Relaxed structures from a DFT study of Ge on Ga's site at the intrinsic stacking fault on (111) in GaAs (F-43m)

They can include metastable forms, forms that only their symmetry keeps from distorting, and reference structures, such as a clean host or a free molecule. Many lattices were held, and may come from another functional. Learned potentials proposed many of the starting structures, and made any amorphous part.

A periodic cell with the fault and a point defect at one site (96 As, 95 Ga and 1 Ge atoms, charge +1), relaxed in r2SCAN:
192
Lattice="12.0318 -6.9465 0 0 13.8931 0 0 0 26.2312" pbc="T T T"
As 6.017 -3.474 2.437
As 10.026 -3.473 2.433
As 0 -0.001 2.434
As 4.011 0 2.434
As 8.022 -0.001 2.436
As 2.006 3.473 2.434
As 6.018 3.474 2.433
As 10.027 3.473 2.436
As 0.001 6.946 2.437
As 4.011 6.946 2.436
As 8.022 6.946 2.436
As 2.006 10.418 2.433
Ga 6.017 -1.158 3.249
Ga -0.001 2.316 3.245
Ga 4.013 2.316 3.245
Ga 2.006 5.788 3.249
Ga 10.027 5.789 3.249
Ga 2.006 12.733 3.245
Ga 8.022 -4.632 3.251
Ga 10.028 -1.158 3.251
Ga 8.022 2.315 3.251
Ga 6.016 5.789 3.251
Ga 0.001 9.262 3.251
Ga 4.012 9.262 3.251
As 8.021 -4.632 5.711
As 12.028 -4.63 5.705
As 6.016 -1.159 5.709
As 10.027 -1.158 5.711
As 4.013 2.317 5.705
As 8.02 2.314 5.711
As 2.005 5.789 5.709
As 6.014 5.789 5.711
As 10.025 5.788 5.709
As -0.001 9.262 5.711
As 4.01 9.262 5.711
As 2.005 12.731 5.705
Ga 4.012 -2.315 6.521
Ga 8.022 -2.316 6.522
Ga 2.005 1.157 6.496
Ga 6.015 1.156 6.522
Ga 10.026 1.157 6.525
Ga 0.001 4.631 6.521
Ga 4.009 4.631 6.522
Ga 8.02 4.63 6.522
Ga 12.03 4.632 6.522
Ga 2.005 8.105 6.522
Ga 6.016 8.104 6.525
Ga 10.027 8.102 6.522
As 8.019 -2.316 8.981
As 12.029 -2.315 8.985
As 2.003 1.157 8.961
As 6.016 1.158 8.985
As 10.025 1.157 8.985
As 4.01 4.631 8.985
As 8.021 4.631 8.981
As 12.03 4.629 8.985
As 2.004 8.103 8.981
As 6.014 8.104 8.985
As 10.023 8.105 8.985
As 4.009 11.575 8.985
Ga 6.016 -3.473 9.804
Ga 10.023 -3.472 9.8
Ga 0.007 0.005 9.776
Ga 4 0.004 9.775
Ga 8.021 -0.002 9.804
Ga 2.004 3.463 9.775
Ga 6.017 3.474 9.799
Ga 10.023 3.473 9.804
Ga 0 6.948 9.804
Ga 4.008 6.948 9.804
Ga 8.019 6.944 9.804
Ga 2.004 10.417 9.8
As 12.03 -6.947 12.277
As 6.007 -3.465 12.274
As 10.011 -3.466 12.271
As 4.01 -0.001 12.275
As 8.01 0.002 12.275
As 2.004 3.475 12.275
As 6.027 3.48 12.27
As 10.031 3.481 12.274
As 0.002 6.936 12.274
As 4.006 6.937 12.275
As 8.029 6.948 12.274
As 2.003 10.405 12.27
Ga 10.01 -5.762 13.125
Ga 8.009 -2.31 13.115
Ga 11.998 -2.317 13.125
Ge 2.005 1.158 13.104
Ga 6.028 1.185 13.125
Ga 10.025 1.157 13.108
Ga 4.04 4.629 13.124
Ga 8.029 4.636 13.115
Ga 2.003 8.092 13.115
Ga 6.014 8.104 13.108
Ga 0.014 11.551 13.125
Ga 3.991 11.551 13.125
As 10.016 -5.783 15.58
As 8.02 -2.315 15.577
As 12.021 -2.31 15.58
As 2.004 1.158 15.574
As 6.025 1.164 15.581
As 10.026 1.158 15.572
As 4.02 4.636 15.58
As 8.021 4.632 15.576
As 2.005 8.103 15.577
As 6.015 8.105 15.572
As -0.001 11.566 15.58
As 4.01 11.566 15.58
Ga 6.022 -3.478 16.403
Ga 10.021 -3.469 16.41
Ga 4.038 -0.016 16.389
Ga 8.029 -0.003 16.403
Ga 12.03 0.009 16.403
Ga 2.005 3.506 16.389
Ga 6.021 3.477 16.411
Ga 10.019 3.468 16.403
Ga 8.012 6.944 16.403
Ga 12.003 6.931 16.389
Ga 4.012 6.955 16.403
Ga 2.005 10.414 16.41
As 0.007 0.004 18.84
As 4.005 0.004 18.84
As 2.006 3.466 18.84
As 6.015 -3.474 18.851
As 10.024 -3.471 18.856
As 8.022 0.002 18.851
As 6.019 3.475 18.856
As 10.028 3.472 18.851
As -0.001 6.946 18.851
As 4.012 6.946 18.851
As 8.021 6.949 18.851
As 2.006 10.417 18.855
Ga 8.02 -4.63 19.673
Ga 12.03 -4.629 19.667
Ga 6.016 -1.157 19.664
Ga 10.026 -1.156 19.673
Ga 4.014 2.317 19.667
Ga 8.024 2.316 19.673
Ga 2.006 5.788 19.663
Ga 6.018 5.791 19.673
Ga 10.028 5.79 19.663
Ga 0 9.261 19.673
Ga 4.012 9.26 19.673
Ga 2.006 12.733 19.667
As 8.022 -4.63 22.124
As 2.007 -1.157 22.119
As 6.015 -1.156 22.117
As 10.027 -1.157 22.124
As 0.003 2.315 22.119
As 4.011 2.315 22.119
As 8.024 2.316 22.124
As 2.007 5.786 22.117
As 6.018 5.79 22.124
As 10.031 5.791 22.117
As 0.001 9.262 22.124
As 4.012 9.261 22.124
Ga 10.029 -5.788 22.939
Ga 4.012 -2.315 22.939
Ga 8.021 -2.314 22.938
Ga 2.007 1.158 22.939
Ga 6.018 1.159 22.939
Ga 10.028 1.158 22.943
Ga 0.002 4.631 22.939
Ga 4.013 4.631 22.939
Ga 8.025 4.633 22.938
Ga 2.007 8.102 22.938
Ga 6.018 8.105 22.943
Ga 0.002 11.578 22.938
As 10.028 -5.788 25.393
As 4.012 -2.315 25.393
As 8.021 -2.314 25.393
As 2.007 1.158 25.393
As 6.017 1.158 25.393
As 10.028 1.158 25.396
As 0.002 4.631 25.393
As 4.012 4.631 25.393
As 8.025 4.632 25.392
As 2.007 8.102 25.393
As 6.017 8.104 25.396
As 0.002 11.578 25.393
Ga 6.017 -3.473 26.21
Ga 10.027 -3.472 26.208
Ga 0.002 0 26.208
Ga 4.013 0 26.209
Ga 8.023 0 26.21
Ga 2.007 3.473 26.209
Ga 6.019 3.474 26.207
Ga 10.029 3.474 26.21
Ga 0.002 6.946 26.21
Ga 4.012 6.946 26.21
Ga 8.024 6.947 26.21
Ga 2.007 10.419 26.207

A periodic cell with the fault and a point defect at one site (96 As, 95 Ga and 1 Ge atoms, charge +1), relaxed in r2SCAN:
192
Lattice="12.0318 -6.9465 0 0 13.8931 0 0 0 26.2312" pbc="T T T"
As 6.021 -3.476 2.439
As 10.026 -3.471 2.434
As 0.001 0 2.43
As 4.014 -0.001 2.433
As 8.022 0 2.433
As 2.007 3.476 2.433
As 6.012 3.471 2.438
As 10.025 3.471 2.434
As 4.011 6.946 2.434
As 8.019 6.946 2.434
As 0 6.951 2.439
As 2.007 10.417 2.434
Ga 2.008 -1.158 3.235
Ga 6.019 -1.16 3.248
Ga 10.028 -1.155 3.248
Ga 0.001 2.317 3.236
Ga 8.019 2.314 3.248
Ga 2.006 5.792 3.248
Ga 6.014 5.787 3.248
Ga 10.026 5.788 3.236
Ga 4.014 9.261 3.248
Ga 8.027 -4.634 3.253
Ga 4.007 2.313 3.252
Ga 0.001 9.268 3.252
As 8.026 -4.633 5.72
As 2.015 -1.163 5.699
As 6.021 -1.16 5.708
As 10.027 -1.153 5.708
As 0.001 2.326 5.699
As 4.007 2.314 5.719
As 8.017 2.313 5.708
As 2.006 5.794 5.708
As 6.012 5.787 5.708
As 10.018 5.783 5.7
As 0 9.266 5.719
As 4.015 9.259 5.708
Ga 10.042 -5.797 6.496
Ga 4.02 -2.321 6.52
Ga 8.027 -2.314 6.527
Ga 1.992 1.149 6.496
Ga 6.015 1.153 6.526
Ga 10.023 1.162 6.526
Ga 0.001 4.642 6.52
Ga 4.006 4.633 6.526
Ga 8.013 4.626 6.52
Ga 2.009 8.109 6.527
Ga 6.018 8.099 6.527
Ga 0.001 11.594 6.496
As 10.024 -5.787 8.983
As 4.022 -2.322 8.978
As 8.028 -2.322 8.984
As 2.009 1.16 8.982
As 6.007 1.155 8.983
As 10.028 1.166 8.983
As 0 4.645 8.978
As 4.004 4.625 8.983
As 8.01 4.624 8.978
As 2.003 8.113 8.984
As 6.025 8.102 8.984
As 0 11.574 8.982
Ga 6.026 -3.479 9.819
Ga 10.043 -3.448 9.831
Ge 0.001 0 9.809
Ga 4.026 -0.026 9.83
Ga 8.021 0 9.817
Ga 1.99 3.499 9.831
Ga 6.007 3.468 9.819
Ga 9.997 3.474 9.831
Ga 4.011 6.947 9.817
Ga 8.007 6.92 9.831
Ga 0 6.958 9.819
Ga 2.035 10.421 9.831
As 6.016 -3.474 12.281
As 10.026 -3.462 12.287
As 0 -0.001 12.281
As 4.02 -0.006 12.286
As 8.021 -0.001 12.28
As 2.005 3.484 12.286
As 6.015 3.473 12.281
As 10.016 3.467 12.287
As 0 6.947 12.282
As 4.01 6.946 12.28
As 8.011 6.94 12.287
As 2.015 10.414 12.287
Ga 9.998 -5.773 13.101
Ga 4.015 -2.32 13.122
Ga 8.013 -2.312 13.116
Ga 10.025 1.148 13.116
Ga 2.033 1.173 13.101
Ga 6.023 1.161 13.116
Ga -0.001 4.637 13.122
Ga 4.018 4.635 13.116
Ga 8.015 4.627 13.123
Ga 2.005 8.095 13.116
Ga 6.007 8.108 13.116
Ga -0.001 11.544 13.101
As 10.031 -5.791 15.564
As 4.014 -2.317 15.58
As 8.022 -2.315 15.576
As 2.002 1.155 15.564
As 6.017 1.158 15.576
As 10.027 1.157 15.577
As 0 4.634 15.58
As 4.011 4.631 15.576
As 8.019 4.629 15.58
As 2.006 8.104 15.577
As 6.016 8.104 15.577
As 0 11.582 15.564
Ga 6.019 -3.475 16.401
Ga 10.027 -3.473 16.394
Ga 0.001 0 16.396
Ga 4.011 0 16.394
Ga 8.022 0 16.4
Ga 2.006 3.473 16.394
Ga 6.014 3.472 16.401
Ga 10.027 3.473 16.394
Ga 0.001 6.95 16.402
Ga 4.011 6.947 16.4
Ga 8.022 6.946 16.394
Ga 2.006 10.42 16.394
As 10.026 -3.475 18.846
As 0 0 18.847
As 4.009 0.001 18.845
As 8.021 0 18.85
As 2.006 3.471 18.846
As 10.029 3.474 18.846
As 4.011 6.946 18.85
As 8.023 6.948 18.846
As 2.004 10.42 18.846
As 6.016 -3.474 18.851
As 6.016 3.473 18.851
As 0 6.946 18.851
Ga 8.022 -4.631 19.667
Ga 2.006 -1.158 19.664
Ga 6.015 -1.157 19.665
Ga 10.027 -1.159 19.665
Ga 0 2.316 19.664
Ga 4.011 2.315 19.666
Ga 8.023 2.316 19.665
Ga 2.006 5.787 19.665
Ga 6.017 5.789 19.665
Ga 10.026 5.788 19.665
Ga 0 9.262 19.666
Ga 4.01 9.262 19.665
As 8.021 -4.631 22.12
As 2.006 -1.158 22.119
As 6.015 -1.158 22.12
As 10.027 -1.159 22.12
As 0 2.315 22.119
As 4.011 2.315 22.12
As 8.022 2.316 22.12
As 2.006 5.788 22.12
As 6.017 5.789 22.119
As 10.027 5.789 22.12
As 0 9.262 22.12
As 4.01 9.262 22.12
Ga 10.027 -5.789 22.935
Ga 4.011 -2.316 22.937
Ga 8.021 -2.315 22.935
Ga 2.006 1.158 22.934
Ga 6.017 1.158 22.935
Ga 10.027 1.157 22.935
Ga 0.001 4.631 22.937
Ga 4.012 4.631 22.935
Ga 8.021 4.631 22.937
Ga 2.006 8.103 22.935
Ga 6.016 8.105 22.935
Ga 0.001 11.578 22.935
As 10.026 -5.789 25.392
As 4.012 -2.317 25.394
As 8.021 -2.316 25.392
As 2.006 1.158 25.391
As 6.017 1.158 25.392
As 10.027 1.157 25.392
As 0 4.632 25.395
As 4.012 4.631 25.392
As 8.021 4.631 25.394
As 2.005 8.104 25.392
As 6.015 8.105 25.392
As 0.001 11.577 25.392
Ga 6.018 -3.474 26.209
Ga 10.026 -3.473 26.206
Ga 0.001 0 26.202
Ga 4.012 0 26.204
Ga 8.022 0 26.206
Ga 2.007 3.474 26.205
Ga 6.015 3.472 26.208
Ga 10.027 3.473 26.205
Ga 0 6.949 26.209
Ga 4.011 6.947 26.206
Ga 8.021 6.947 26.205
Ga 2.006 10.419 26.205

A periodic cell with the fault and a point defect at one site (96 As, 95 Ga and 1 Ge atoms, charge +1), relaxed in r2SCAN:
192
Lattice="12.0318 -6.9465 0 0 13.8931 0 0 0 26.2312" pbc="T T T"
As 6.015 -3.473 2.437
As 10.027 -3.473 2.436
As 0 0 2.438
As 4.011 0 2.436
As 8.022 0 2.439
As 2.006 3.473 2.436
As 6.018 3.474 2.436
As 10.027 3.473 2.437
As 0 6.944 2.437
As 4.011 6.946 2.439
As 8.021 6.946 2.437
As 2.006 10.419 2.437
Ga 8.021 -4.631 3.251
Ga 2.006 -1.158 3.252
Ga 6.016 -1.158 3.254
Ga 10.027 -1.158 3.254
Ga 0.001 2.316 3.252
Ga 4.012 2.316 3.251
Ga 8.022 2.316 3.254
Ga 2.006 5.788 3.254
Ga 6.017 5.789 3.254
Ga 10.027 5.789 3.253
Ga 0.001 9.261 3.251
Ga 4.011 9.262 3.255
As 8.02 -4.63 5.709
As 2.007 -1.159 5.709
As 6.016 -1.158 5.712
As 10.027 -1.158 5.712
As 0 2.316 5.709
As 4.013 2.316 5.708
As 8.022 2.315 5.712
As 2.006 5.789 5.712
As 6.016 5.788 5.712
As 10.026 5.788 5.709
As 0 9.26 5.709
As 4.011 9.262 5.712
Ga 10.026 -5.788 6.519
Ga 4.012 -2.316 6.526
Ga 8.022 -2.315 6.525
Ga 2.007 1.158 6.518
Ga 6.016 1.157 6.525
Ga 10.027 1.158 6.526
Ga 0.001 4.631 6.525
Ga 4.011 4.631 6.525
Ga 8.022 4.631 6.525
Ga 2.006 8.105 6.525
Ga 6.017 8.104 6.525
Ga 0.001 11.576 6.519
As 10.023 -5.787 8.977
As 4.011 -2.316 8.985
As 8.021 -2.315 8.984
As 2.009 1.159 8.977
As 6.016 1.157 8.984
As 10.027 1.158 8.984
As 0 4.631 8.984
As 4.01 4.631 8.984
As 8.021 4.631 8.984
As 2.006 8.105 8.984
As 6.016 8.104 8.984
As 0 11.574 8.977
Ga 6.017 -3.474 9.801
Ga 10.027 -3.473 9.801
Ga 0 0 9.774
Ga 4.011 0 9.801
Ga 8.022 0 9.803
Ga 2.005 3.473 9.801
Ga 6.015 3.473 9.801
Ga 10.027 3.474 9.801
Ga 0.001 6.948 9.801
Ga 4.011 6.947 9.803
Ga 8.022 6.947 9.801
Ga 2.005 10.421 9.801
As 6.017 -3.474 12.273
As 10.026 -3.472 12.276
As -0.001 0 12.252
As 4.012 -0.001 12.277
As 8.021 0 12.275
As 2.005 3.475 12.277
As 6.015 3.473 12.273
As 10.025 3.472 12.277
As 0 6.947 12.273
As 4.011 6.947 12.275
As 8.02 6.945 12.276
As 2.007 10.419 12.277
Ga 10.034 -5.794 13.07
Ga 4.013 -2.317 13.094
Ga 8.019 -2.316 13.098
Ga 1.996 1.152 13.069
Ga 6.017 1.159 13.098
Ga 10.027 1.156 13.098
Ga 0 4.633 13.094
Ga 4.012 4.631 13.097
Ga 8.019 4.629 13.094
Ga 2.004 8.102 13.098
Ga 6.015 8.106 13.098
Ga 0 11.587 13.07
As 10.026 -5.788 15.568
As 4.024 -2.323 15.564
As 8.028 -2.322 15.568
As 2.007 1.158 15.567
As 6.007 1.156 15.567
As 10.03 1.167 15.568
As 0 4.646 15.564
As 4.004 4.624 15.567
As 8.009 4.624 15.565
As 2.003 8.113 15.568
As 6.025 8.102 15.568
As 0.001 11.577 15.568
Ga 6.028 -3.479 16.402
Ga 10.043 -3.447 16.411
Ge 0.002 0.001 16.393
Ga 4.026 -0.027 16.411
Ga 8.022 0.001 16.397
Ga 1.99 3.499 16.411
Ga 6.006 3.468 16.402
Ga 9.997 3.475 16.412
Ga 4.011 6.946 16.397
Ga 8.007 6.92 16.411
Ga 0.001 6.959 16.402
Ga 2.037 10.421 16.411
As 8.022 0 18.848
As 4.011 6.946 18.848
As 6.017 -3.474 18.852
As 10.02 -3.467 18.854
As 0 -0.001 18.85
As 4.02 0.002 18.855
As 2.013 3.48 18.854
As 6.015 3.473 18.852
As 10.025 3.463 18.855
As 0 6.947 18.852
As 8.012 6.95 18.855
As 2.008 10.41 18.855
Ga 8.017 -4.628 19.679
Ga 2.034 -1.174 19.664
Ga 6.025 -1.162 19.676
Ga 10.026 -1.149 19.676
Ga 0.001 2.348 19.664
Ga 4.016 2.318 19.679
Ga 8.014 2.31 19.677
Ga 2.007 5.798 19.676
Ga 6.008 5.785 19.676
Ga 9.998 5.772 19.665
Ga 0.001 9.256 19.679
Ga 4.019 9.256 19.676
As 8.02 -4.63 22.127
As 1.999 -1.155 22.116
As 6.017 -1.157 22.126
As 10.026 -1.158 22.126
As 0 2.307 22.116
As 4.012 2.316 22.127
As 8.022 2.315 22.126
As 2.006 5.788 22.125
As 6.016 5.79 22.126
As 10.033 5.792 22.117
As 0 9.26 22.127
As 4.01 9.261 22.126
Ga 10.025 -5.788 22.944
Ga 4.01 -2.315 22.939
Ga 8.021 -2.315 22.947
Ga 2.009 1.159 22.943
Ga 6.017 1.158 22.947
Ga 10.026 1.156 22.947
Ga 0 4.629 22.938
Ga 4.012 4.632 22.947
Ga 8.023 4.632 22.939
Ga 2.006 8.103 22.947
Ga 6.016 8.105 22.947
Ga 0.001 11.574 22.944
As 10.028 -5.79 25.395
As 4.008 -2.315 25.392
As 8.021 -2.315 25.398
As 2.005 1.157 25.395
As 6.017 1.158 25.398
As 10.027 1.157 25.398
As 0 4.628 25.392
As 4.011 4.631 25.398
As 8.024 4.632 25.392
As 2.005 8.103 25.398
As 6.016 8.104 25.398
As 0.001 11.578 25.395
Ga 6.015 -3.472 26.213
Ga 10.027 -3.474 26.214
Ga 0.001 0 26.214
Ga 4.011 0 26.213
Ga 8.022 0 26.217
Ga 2.006 3.473 26.213
Ga 6.018 3.475 26.212
Ga 10.027 3.473 26.214
Ga 0 6.944 26.213
Ga 4.011 6.946 26.217
Ga 8.022 6.947 26.214
Ga 2.006 10.419 26.214

A periodic cell with the fault and a point defect at one site (96 As, 95 Ga and 1 Ge atoms, charge +1), relaxed in r2SCAN:
192
Lattice="12.0318 -6.9465 0 0 13.8931 0 0 0 26.2312" pbc="T T T"
As 6.016 -3.473 2.443
As 10.025 -3.472 2.445
As 0.007 0.004 2.434
As 4.004 0.004 2.433
As 8.022 0.001 2.443
As 2.005 3.466 2.434
As 6.018 3.474 2.445
As 10.028 3.473 2.443
As 0 6.947 2.444
As 4.012 6.947 2.443
As 8.021 6.948 2.443
As 2.006 10.418 2.445
Ga 8.02 -4.63 3.265
Ga 12.029 -4.629 3.261
Ga 6.015 -1.156 3.257
Ga 10.027 -1.156 3.265
Ga 4.014 2.317 3.261
Ga 8.023 2.316 3.265
Ga 2.006 5.788 3.257
Ga 6.017 5.79 3.265
Ga 10.028 5.79 3.257
Ga 0 9.261 3.265
Ga 4.012 9.261 3.265
Ga 2.006 12.732 3.261
As 8.021 -4.631 5.716
As 2.005 -1.157 5.713
As 6.014 -1.156 5.71
As 10.027 -1.157 5.717
As 0.001 2.315 5.714
As 4.01 2.315 5.713
As 8.022 2.315 5.716
As 2.006 5.786 5.71
As 6.017 5.79 5.716
As 10.029 5.79 5.711
As 0 9.262 5.717
As 4.011 9.262 5.716
Ga 10.027 -5.789 6.532
Ga 4.011 -2.315 6.532
Ga 8.02 -2.314 6.531
Ga 2.006 1.158 6.532
Ga 6.016 1.158 6.531
Ga 10.027 1.158 6.535
Ga 0.001 4.631 6.532
Ga 4.012 4.631 6.531
Ga 8.023 4.632 6.531
Ga 2.006 8.103 6.531
Ga 6.017 8.105 6.535
Ga 0.001 11.578 6.532
As 10.027 -5.789 8.985
As 4.012 -2.315 8.985
As 8.021 -2.316 8.984
As 2.005 1.158 8.985
As 6.017 1.157 8.984
As 10.027 1.157 8.988
As 0.001 4.631 8.985
As 4.011 4.631 8.984
As 8.023 4.631 8.984
As 2.006 8.103 8.984
As 6.017 8.104 8.988
As 0 11.577 8.985
Ga 6.017 -3.473 9.808
Ga 10.027 -3.473 9.805
Ga 0.001 0 9.807
Ga 4.011 0 9.805
Ga 8.022 -0.001 9.807
Ga 2.006 3.474 9.806
Ga 6.017 3.473 9.804
Ga 10.027 3.474 9.807
Ga 0.002 6.947 9.808
Ga 4.011 6.947 9.807
Ga 8.022 6.946 9.807
Ga 2.006 10.42 9.805
As 6.017 -3.473 12.277
As 10.027 -3.474 12.273
As 4.011 -0.001 12.273
As 8.022 -0.002 12.275
As 2.005 3.473 12.274
As 6.016 3.472 12.273
As 10.025 3.473 12.276
As 0.001 6.947 12.277
As 4.01 6.947 12.275
As 8.021 6.945 12.276
As 2.005 10.42 12.273
As -0.001 13.892 12.275
Ga 10.025 -5.789 13.096
Ga 8.023 -2.317 13.099
Ga 2.005 1.157 13.092
Ga 6.016 1.157 13.095
Ga 10.026 1.157 13.096
Ga -0.001 4.63 13.096
Ga 4.011 4.631 13.095
Ga 8.019 4.629 13.098
Ga 2.005 8.106 13.099
Ga 6.016 8.103 13.096
Ga 0 11.576 13.096
Ga 4.01 11.576 13.095
As 4.013 -2.318 15.566
As 8.026 -2.318 15.571
As 2.006 1.157 15.563
As 6.019 1.157 15.566
As 10.027 1.157 15.566
As 0 4.633 15.567
As 4.012 4.633 15.565
As 8.018 4.628 15.57
As 2.006 8.109 15.571
As 6.016 8.104 15.566
As 10.025 8.104 15.567
As -0.001 11.575 15.567
Ga 6.02 -3.475 16.382
Ga 10.032 -3.476 16.388
Ga 0 -0.001 16.37
Ga 4.013 -0.001 16.371
Ga 8.024 -0.002 16.382
Ga 2.006 3.475 16.371
Ga 6.011 3.47 16.385
Ga 10.025 3.472 16.382
Ga 0.001 6.949 16.382
Ga 4.011 6.949 16.382
Ga 8.02 6.945 16.382
Ga 2.006 10.425 16.388
As 6.02 -3.476 18.841
As 4.02 -0.006 18.832
As 8.026 -0.003 18.841
As 2.006 3.483 18.832
As 10.023 3.471 18.841
As 8.017 6.944 18.841
As 12.023 6.94 18.833
As 0 6.951 18.841
As 4.011 6.951 18.841
As 10.03 -3.476 18.853
As 6.013 3.47 18.851
As 2.006 10.425 18.853
Ga 2.006 -1.141 19.63
Ga 0.015 2.307 19.629
Ga 3.997 2.307 19.629
Ga 6.026 -1.163 19.653
Ga 10.032 -1.157 19.659
Ga 8.02 2.31 19.659
Ga 12.029 2.319 19.659
Ga 2.006 5.799 19.653
Ga 6.011 5.79 19.658
Ga 10.018 5.784 19.653
Ga 4.015 9.266 19.659
Ga 8.023 9.257 19.659
As 8.03 -4.634 22.117
As 12.029 -4.63 22.116
As 6.029 -1.165 22.112
As 10.034 -1.164 22.117
As 4.015 2.318 22.116
As 8.014 2.313 22.117
As 2.005 5.803 22.112
As 6.01 5.784 22.116
As 10.014 5.782 22.112
As 0.002 9.271 22.117
As 4.009 9.271 22.117
As 2.005 12.733 22.117
Ga 8.032 -2.321 22.948
Ge 2.008 1.159 22.939
Ga 10.027 1.158 22.946
Ga 8.011 4.625 22.948
Ga 2.006 8.116 22.948
Ga 6.017 8.105 22.945
Ga 4.041 -2.314 22.959
Ga 6.031 1.132 22.958
Ga 12.002 4.632 22.959
Ga 0.016 4.657 22.959
Ga 3.996 4.658 22.958
Ga 10.013 8.078 22.959
As 8.022 -2.315 25.399
As 12.025 -2.309 25.404
As 2.005 1.158 25.398
As 6.025 1.161 25.403
As 10.027 1.158 25.398
As 4.018 4.637 25.403
As 8.021 4.631 25.399
As 12.03 4.622 25.403
As 2.005 8.105 25.399
As 6.016 8.105 25.397
As 10.017 8.108 25.404
As 4.013 11.569 25.403
Ga 6.024 -3.478 26.225
Ga 10.022 -3.47 26.228
Ga 4.039 -0.016 26.213
Ga 8.029 -0.003 26.226
Ga 2.006 3.506 26.214
Ga 6.021 3.477 26.227
Ga 10.019 3.469 26.225
Ga 8.013 6.943 26.226
Ga 12.004 6.93 26.214
Ga 0 6.956 26.226
Ga 4.011 6.956 26.225
Ga 2.006 10.415 26.228
